Relaxed structures: Fm-3m TiC(100) on P-3m1 CaMg2As2(0001)

5 cells of TiC(100) on 3 of CaMg2As2(0001), with [001] along [11-20]; the film is strained by +4.2% and +0.2% in the plane and −0.8% along its normal. The learned potential PET-MAD placed the film on the substrate, for up to three pairs of terminations. DFT then relaxed up to 6 Å on each side of the interface, with the rest of the substrate held and the rest of the film rigid, and the same atoms of each slab alone.

The interface (18 As, 30 C, 9 Ca, 18 Mg and 30 Ti atoms), relaxed in r2SCAN+rVV10:
105
Lattice="4.3354 0 0 -2.1677 11.2638 0 0 0 46.08" pbc="T T F"
Mg 2.165 1.256 6.866
Mg -0.003 5.011 6.866
Mg 2.165 8.765 6.866
As -0.002 2.506 7.485
As 2.166 6.261 7.485
As -0.002 10.015 7.485
Ca 0.004 0.004 9.319
Ca 2.171 3.759 9.319
Ca 0.004 7.513 9.319
As 2.168 1.251 11.067
As 0 5.006 11.067
As 2.168 8.76 11.067
Mg 0 2.503 11.885
Mg 2.168 6.258 11.885
Mg 0 10.012 11.885
Mg 2.168 1.252 13.788
Mg 0 5.006 13.788
Mg 2.168 8.761 13.788
As 0 2.503 14.606
As 2.168 6.258 14.606
As 0 10.012 14.606
Ca 0 0 16.386
Ca 2.168 3.755 16.386
Ca 0 7.509 16.386
As 2.168 1.252 18.166
As 0 5.006 18.166
As 2.168 8.761 18.166
Mg 0 2.503 18.985
Mg 2.168 6.258 18.985
Mg 0 10.012 18.985
Mg 2.168 1.252 20.887
Mg 0 5.006 20.887
Mg 2.168 8.761 20.887
As 2.167 6.258 21.605
As 0 10.048 21.738
As 0 2.462 21.799
Ca -0.001 7.485 23.33
Ca 2.167 3.92 23.432
Ca 2.167 11.092 23.642
As 0 5.151 24.976
As 2.166 8.578 25.028
Mg 2.167 6.12 26.163
Mg -0.002 8.827 26.338
Mg -0.003 3.094 26.367
As 2.166 1.331 26.507
C 2.165 5.886 28.377
C -0.002 8.216 28.419
C 2.166 1.365 28.522
C -0.003 3.623 28.471
Ti -0.001 5.88 28.543
C 2.166 10.417 28.539
Ti -0.002 1.324 28.615
Ti 2.166 3.649 28.606
Ti 2.165 8.229 28.571
Ti -0.003 10.425 28.675
C -0.002 1.395 30.644
C 2.166 3.652 30.612
C -0.002 5.91 30.582
Ti 2.166 5.922 30.646
C 2.165 8.149 30.61
Ti 2.165 1.401 30.684
Ti -0.001 3.651 30.664
Ti -0.002 8.142 30.669
C -0.003 10.407 30.666
Ti 2.165 10.397 30.707
Ti -0.003 1.404 32.798
C 2.166 1.403 32.776
C -0.003 3.656 32.768
Ti 2.166 3.659 32.794
Ti -0.002 5.899 32.785
C 2.165 5.899 32.755
Ti 2.165 8.148 32.792
C -0.002 8.151 32.765
Ti -0.003 10.404 32.809
C 2.166 10.405 32.79
C -0.002 1.396 34.927
Ti 2.165 1.398 34.921
C 2.166 3.649 34.927
Ti -0.003 3.651 34.921
C -0.002 5.902 34.927
Ti 2.165 5.903 34.921
Ti -0.003 8.156 34.921
C 2.166 8.155 34.927
C -0.002 10.407 34.927
Ti 2.165 10.409 34.921
Ti -0.003 1.398 37.05
C 2.164 1.395 37.063
C -0.003 3.648 37.063
Ti 2.165 3.651 37.05
Ti -0.003 5.904 37.05
C 2.164 5.901 37.063
C -0.003 8.154 37.063
Ti 2.165 8.156 37.05
Ti -0.003 10.409 37.05
C 2.164 10.407 37.063
Ti 2.165 1.396 39.118
Ti -0.002 3.648 39.118
Ti 2.165 5.901 39.118
Ti -0.003 8.154 39.118
Ti 2.165 10.407 39.118
C -0.002 1.397 39.211
C 2.166 3.65 39.211
C -0.002 5.903 39.211
C 2.166 8.155 39.211
C -0.002 10.408 39.211

The strained slab of Fm-3m TiC(100) alone (30 C and 30 Ti atoms), relaxed in r2SCAN+rVV10:
60
Lattice="4.3354 0 0 -2.1677 11.2638 0 0 0 24" pbc="T T F"
C 2.166 1.392 6.639
C -0.002 3.645 6.639
C 2.166 5.898 6.639
C -0.002 8.15 6.639
C 2.165 10.403 6.639
Ti -0.002 1.391 6.733
Ti 2.166 3.644 6.733
Ti -0.002 5.897 6.733
Ti 2.165 8.15 6.733
Ti -0.002 10.402 6.733
C -0.002 1.392 8.779
Ti 2.166 1.392 8.805
Ti -0.002 3.644 8.805
C 2.166 3.644 8.779
C -0.002 5.897 8.779
Ti 2.166 5.897 8.805
C 2.166 8.15 8.779
Ti -0.002 8.15 8.805
C -0.002 10.403 8.779
Ti 2.166 10.403 8.805
Ti -0.002 1.392 10.933
C 2.166 1.392 10.919
C -0.002 3.644 10.919
Ti 2.166 3.644 10.933
Ti -0.002 5.897 10.933
C 2.166 5.897 10.919
C -0.002 8.15 10.919
Ti 2.166 8.15 10.933
Ti -0.002 10.403 10.933
C 2.166 10.403 10.919
C -0.001 1.391 13.076
Ti 2.166 1.393 13.069
Ti -0.002 3.645 13.069
C 2.166 3.644 13.076
C -0.001 5.896 13.076
Ti 2.166 5.898 13.069
C 2.166 8.149 13.076
Ti -0.002 8.151 13.069
C -0.001 10.402 13.076
Ti 2.166 10.403 13.069
Ti -0.003 1.393 15.199
C 2.165 1.39 15.212
C -0.003 3.643 15.212
Ti 2.165 3.645 15.199
Ti -0.003 5.898 15.199
C 2.165 5.896 15.212
C -0.003 8.148 15.212
Ti 2.165 8.151 15.199
Ti -0.003 10.404 15.199
C 2.165 10.401 15.212
Ti 2.166 1.39 17.267
Ti -0.002 3.643 17.267
Ti 2.166 5.896 17.267
Ti -0.002 8.149 17.267
Ti 2.166 10.401 17.267
C -0.001 1.392 17.36
C 2.166 3.644 17.36
C -0.002 5.897 17.36
C 2.166 8.15 17.36
C -0.001 10.403 17.36
